Relaxed surfaces of Ta3Ni7 (C2/m)

Miller indices refer to the conventional cell with roughly a = 8.3 Å, b = 3.4 Å, c = 8.8 Å, beta = 92.5°. A slab's termination, or an adsorbate's site, needn't be the most stable one. Unless it was free, the lattice is the bulk crystal's, which may come from another functional.

A (11-3) slab (35 Ni and 15 Ta atoms), relaxed in r2SCAN+rVV10:
50
Lattice="4.4918 0 0 0.2385 12.7801 0 0 0 23.7544" pbc="T T F"
Ni 4.319 10.961 7.421
Ta 4.144 8.464 7.484
Ni 1.983 9.739 7.453
Ta 4.133 0.758 7.616
Ta 1.844 4.68 7.623
Ni 2.113 12.18 7.557
Ni 1.912 2.044 7.744
Ni 4.139 3.317 7.748
Ni 4.128 5.912 7.732
Ni 1.892 7.189 7.691
Ta 2.905 10.751 9.481
Ni 2.769 0.488 9.634
Ni 0.621 9.437 9.587
Ni 0.679 12.011 9.573
Ni 2.885 8.185 9.725
Ni 0.539 1.723 9.752
Ta 2.868 3.009 9.827
Ni 0.66 4.295 9.842
Ni 2.85 5.575 9.84
Ta 0.612 6.888 9.797
Ta 1.333 0.249 11.695
Ni 1.567 10.454 11.745
Ni 3.816 11.747 11.716
Ni 3.633 1.511 11.801
Ni 1.461 2.77 11.877
Ta 3.826 9.16 11.877
Ni 3.781 4.029 11.953
Ni 3.835 6.573 12.039
Ni 1.593 7.867 12.01
Ta 1.588 5.291 12.059
Ni 2.262 1.246 13.913
Ta 0.054 2.531 13.927
Ni 0.31 12.745 13.914
Ni 2.383 3.817 14.002
Ni 0.275 10.135 14.029
Ta 2.548 11.433 13.958
Ni 0.152 5.053 14.121
Ni 2.481 6.31 14.181
Ni 2.539 8.883 14.167
Ta 0.255 7.569 14.273
Ni 3.274 2.224 16.006
Ni 1.009 3.496 16.01
Ni 3.524 12.409 16.022
Ta 1.077 0.861 16.131
Ta 3.281 4.782 16.138
Ni 1.268 11.131 16.063
Ni 1.047 6.141 16.197
Ni 3.333 7.359 16.333
Ni 1.177 8.581 16.302
Ta 3.508 9.857 16.27

A (311) slab (35 Ni and 15 Ta atoms), relaxed in r2SCAN+rVV10:
50
Lattice="6.5836 0 0 2.3766 9.1161 0 0 0 23.2578" pbc="T T F"
Ni 3.905 5.098 7.432
Ni 6.757 1.563 7.523
Ni 4.333 2.5 7.519
Ta 1.985 3.479 7.52
Ni 6.206 4.253 7.505
Ni 8.125 6.039 7.518
Ni 3.283 7.746 7.541
Ta 2.606 0.59 7.589
Ta 5.694 6.827 7.605
Ni 7.364 8.736 7.581
Ni 4.117 0.963 9.546
Ni 1.741 1.94 9.549
Ta 5.914 2.858 9.511
Ni 3.532 3.723 9.537
Ni 7.748 4.576 9.526
Ta 3.056 6.229 9.539
Ta 8.95 9.1 9.539
Ni 5.415 5.427 9.621
Ni 7.207 7.188 9.602
Ni 4.812 8.136 9.603
Ni 1.506 0.39 11.616
Ni 5.692 1.335 11.578
Ta 3.272 2.273 11.586
Ni 0.903 3.132 11.614
Ni 5.133 3.975 11.629
Ni 2.778 4.819 11.644
Ni 2.176 7.561 11.642
Ta 6.321 8.533 11.629
Ta 6.993 5.678 11.671
Ni 4.574 6.615 11.68
Ni 4.85 2.524 13.637
Ni 3.058 0.763 13.656
Ta 0.626 1.722 13.719
Ni 2.517 3.375 13.731
Ni 6.733 4.228 13.721
Ta 4.352 5.093 13.747
Ni 1.941 6.011 13.709
Ni 6.148 6.988 13.711
Ta 3.692 7.967 13.718
Ni 7.83 8.931 13.654
Ni 0.399 0.204 15.717
Ta 4.571 1.123 15.653
Ni 2.14 1.912 15.74
Ta 1.696 4.472 15.737
Ni 5.932 5.451 15.739
Ni 3.508 6.388 15.735
Ta 7.659 7.361 15.669
Ni 5.278 8.331 15.677
Ni 6.361 2.852 15.825
Ni 4.06 3.698 15.753

A (11-2) slab (56 Ni and 24 Ta atoms), relaxed in r2SCAN+rVV10:
80
Lattice="8.9837 0 0 1.5279 10.7106 0 0 0 25.2218" pbc="T T F"
Ni 2.552 6.297 7.501
Ni 9.293 7.533 7.769
Ni 4.688 7.598 7.82
Ta 2.464 8.768 8.107
Ta 6.968 8.804 8.087
Ni 4.745 10.042 8.434
Ni 9.225 10.028 8.43
Ni 5.437 0.542 8.693
Ni 0.937 0.563 8.692
Ta 3.143 1.886 8.81
Ta 7.623 1.898 8.807
Ni 0.92 3.086 9.125
Ni 5.407 3.074 9.174
Ni 3.177 4.351 9.196
Ta 0.957 5.647 9.31
Ta 5.453 5.621 9.268
Ni 7.669 4.341 9.36
Ni 7.713 6.856 9.56
Ni 3.266 6.855 9.713
Ni 5.591 8.061 9.985
Ni 10.068 8.076 10.014
Ni 7.847 9.262 10.327
Ni 3.374 9.287 10.363
Ta 5.69 10.524 10.666
Ta 10.187 10.529 10.655
Ni 1.962 1.084 10.924
Ni 6.447 1.075 10.91
Ni 8.64 2.333 11.133
Ni 4.153 2.333 11.191
Ta 1.906 3.646 11.306
Ta 6.389 3.643 11.37
Ni 4.158 4.936 11.42
Ni 8.634 4.897 11.589
Ni 6.379 6.188 11.628
Ni 1.883 6.174 11.717
Ta 8.632 7.407 11.941
Ta 4.146 7.439 11.969
Ni 1.95 8.649 12.302
Ni 6.444 8.647 12.29
Ni 4.286 9.882 12.63
Ni 8.762 9.86 12.592
Ni 0.586 0.382 12.92
Ni 5.076 0.384 12.932
Ta 2.888 1.624 13.281
Ta 7.374 1.592 13.252
Ni 0.654 2.857 13.505
Ni 5.141 2.843 13.594
Ni 2.886 4.134 13.633
Ni 7.362 4.095 13.802
Ta 5.132 5.388 13.852
Ta 9.614 5.385 13.916
Ni 7.367 6.698 14.03
Ni 2.88 6.698 14.088
Ni 9.558 7.947 14.298
Ni 5.073 7.956 14.312
Ta 2.861 9.212 14.567
Ta 7.358 9.218 14.555
Ni 5.201 10.48 14.894
Ni 9.674 10.455 14.859
Ni 1.452 0.955 15.208
Ni 5.929 0.971 15.237
Ni 8.254 2.176 15.509
Ni 3.807 2.175 15.662
Ta 1.58 3.384 15.911
Ni 3.851 4.691 15.861
Ta 6.067 3.41 15.954
Ni 8.343 4.681 16.026
Ni 6.113 5.957 16.048
Ni 1.616 5.945 16.097
Ta 3.897 7.133 16.415
Ta 8.377 7.145 16.412
Ni 1.6 8.468 16.53
Ni 6.083 8.489 16.529
Ni 3.823 9.714 16.792
Ni 8.303 9.7 16.788
Ta 4.553 0.227 17.135
Ta 0.072 0.264 17.115
Ni 6.832 1.433 17.402
Ni 2.227 1.498 17.453
Ni 8.968 2.734 17.721

A (102) slab (42 Ni and 18 Ta atoms), relaxed in r2SCAN+rVV10:
60
Lattice="3.4035 0 0 0 19.1701 0 0 0 24.5163" pbc="T T F"
Ta 1.702 8.16 7.506
Ta 0 13.925 7.476
Ni 0 17.575 7.494
Ni 1.702 0.406 7.619
Ta 0 2.242 7.559
Ni 0 6.102 7.608
Ni 1.702 11.859 7.587
Ni 1.702 15.664 7.639
Ni 1.702 4.09 7.66
Ni 0 9.925 7.668
Ni 1.702 2.203 9.345
Ta 1.702 17.631 9.282
Ni 0 0.374 9.379
Ni 0 4.03 9.444
Ta 1.702 5.928 9.437
Ni 0 7.899 9.391
Ta 0 11.776 9.43
Ni 1.702 13.732 9.37
Ni 0 15.591 9.424
Ni 1.702 9.766 9.478
Ni 1.702 0.225 11.237
Ta 0 2.17 11.244
Ni 1.702 4.041 11.271
Ni 0 5.879 11.286
Ni 1.702 7.738 11.33
Ni 0 13.509 11.338
Ta 1.702 15.492 11.323
Ni 0 17.425 11.284
Ta 0 9.596 11.388
Ni 1.702 11.547 11.374
Ni 0 3.927 13.142
Ta 1.702 5.878 13.129
Ni 1.702 1.965 13.178
Ni 0 7.736 13.186
Ni 1.702 9.595 13.23
Ni 0 11.433 13.246
Ni 1.702 17.219 13.232
Ta 0 19.153 13.193
Ta 1.702 13.304 13.272
Ni 0 15.249 13.279
Ni 0 5.708 15.038
Ni 0 1.742 15.146
Ta 1.702 3.698 15.086
Ni 1.702 7.575 15.125
Ta 0 9.546 15.079
Ni 1.702 11.444 15.072
Ni 1.702 15.1 15.137
Ni 1.702 19.053 15.092
Ni 0 13.271 15.171
Ta 0 17.013 15.234
Ni 1.702 5.549 16.848
Ni 0 3.615 16.93
Ni 1.702 9.372 16.908
Ni 0 11.384 16.856
Ni 0 15.069 16.897
Ni 0 18.98 16.877
Ta 1.702 1.549 17.041
Ta 0 7.314 17.01
Ta 1.702 13.232 16.957
Ni 1.702 17.069 17.023
